Relaxed crystal structures

V2MoRu (Fm-3m), relaxed in r2SCAN+rVV10:
{"group": "Fm-3m", "cell": {"a": 6.023}, "sites": [["V", "8c", 0.25, 0.25, 0.25], ["Mo", "4a", 0, 0, 0], ["Ru", "4b", 0.5, 0.5, 0.5]]}

Ti2VW (Fm-3m), relaxed in r2SCAN+rVV10:
{"group": "Fm-3m", "cell": {"a": 6.32}, "sites": [["Ti", "8c", 0.25, 0.25, 0.25], ["V", "4a", 0, 0, 0], ["W", "4b", 0.5, 0.5, 0.5]]}

LiVIr2 (Fm-3m), relaxed in r2SCAN+rVV10:
{"group": "Fm-3m", "cell": {"a": 5.865}, "sites": [["Ir", "8c", 0.25, 0.25, 0.25], ["V", "4a", 0, 0, 0], ["Li", "4b", 0.5, 0.5, 0.5]]}

VTc2Sb (Fm-3m), relaxed in r2SCAN+rVV10:
{"group": "Fm-3m", "cell": {"a": 6.209}, "sites": [["Tc", "8c", 0.25, 0.25, 0.25], ["V", "4a", 0, 0, 0], ["Sb", "4b", 0.5, 0.5, 0.5]]}

VTc2As (Fm-3m), relaxed in r2SCAN+rVV10:
{"group": "Fm-3m", "cell": {"a": 6.002}, "sites": [["Tc", "8c", 0.25, 0.25, 0.25], ["V", "4a", 0, 0, 0], ["As", "4b", 0.5, 0.5, 0.5]]}

Ru2VGe (Fm-3m), relaxed in r2SCAN+rVV10:
{"group": "Fm-3m", "cell": {"a": 5.967}, "sites": [["Ru", "8c", 0.25, 0.25, 0.25], ["V", "4a", 0, 0, 0], ["Ge", "4b", 0.5, 0.5, 0.5]]}

Ru2VGe (Fm-3m), relaxed in PBEsol:
{"group": "Fm-3m", "cell": {"a": 5.953}, "sites": [["Ru", "8c", 0.25, 0.25, 0.25], ["V", "4a", 0, 0, 0], ["Ge", "4b", 0.5, 0.5, 0.5]]}

Ru2VGa (Fm-3m), relaxed in r2SCAN+rVV10:
{"group": "Fm-3m", "cell": {"a": 5.958}, "sites": [["Ru", "8c", 0.25, 0.25, 0.25], ["V", "4a", 0, 0, 0], ["Ga", "4b", 0.5, 0.5, 0.5]]}

VTc2Ga (Fm-3m), relaxed in r2SCAN+rVV10:
{"group": "Fm-3m", "cell": {"a": 6.026}, "sites": [["Tc", "8c", 0.25, 0.25, 0.25], ["V", "4a", 0, 0, 0], ["Ga", "4b", 0.5, 0.5, 0.5]]}

VTc2Ge (Fm-3m), relaxed in r2SCAN+rVV10:
{"group": "Fm-3m", "cell": {"a": 6.013}, "sites": [["Tc", "8c", 0.25, 0.25, 0.25], ["V", "4a", 0, 0, 0], ["Ge", "4b", 0.5, 0.5, 0.5]]}

Nb2VAl (Fm-3m), relaxed in r2SCAN+rVV10:
{"group": "Fm-3m", "cell": {"a": 6.382}, "sites": [["Nb", "8c", 0.25, 0.25, 0.25], ["V", "4a", 0, 0, 0], ["Al", "4b", 0.5, 0.5, 0.5]]}

Nb3V (Fm-3m), relaxed in r2SCAN+rVV10:
{"group": "Fm-3m", "cell": {"a": 6.486}, "sites": [["Nb", "8c", 0.25, 0.25, 0.25], ["V", "4a", 0, 0, 0], ["Nb", "4b", 0.5, 0.5, 0.5]]}

Ru2VIn (Fm-3m), relaxed in r2SCAN+rVV10:
{"group": "Fm-3m", "cell": {"a": 6.168}, "sites": [["Ru", "8c", 0.25, 0.25, 0.25], ["V", "4a", 0, 0, 0], ["In", "4b", 0.5, 0.5, 0.5]]}

Os2VGe (Fm-3m), relaxed in r2SCAN+rVV10:
{"group": "Fm-3m", "cell": {"a": 6.01}, "sites": [["Os", "8c", 0.25, 0.25, 0.25], ["V", "4a", 0, 0, 0], ["Ge", "4b", 0.5, 0.5, 0.5]]}
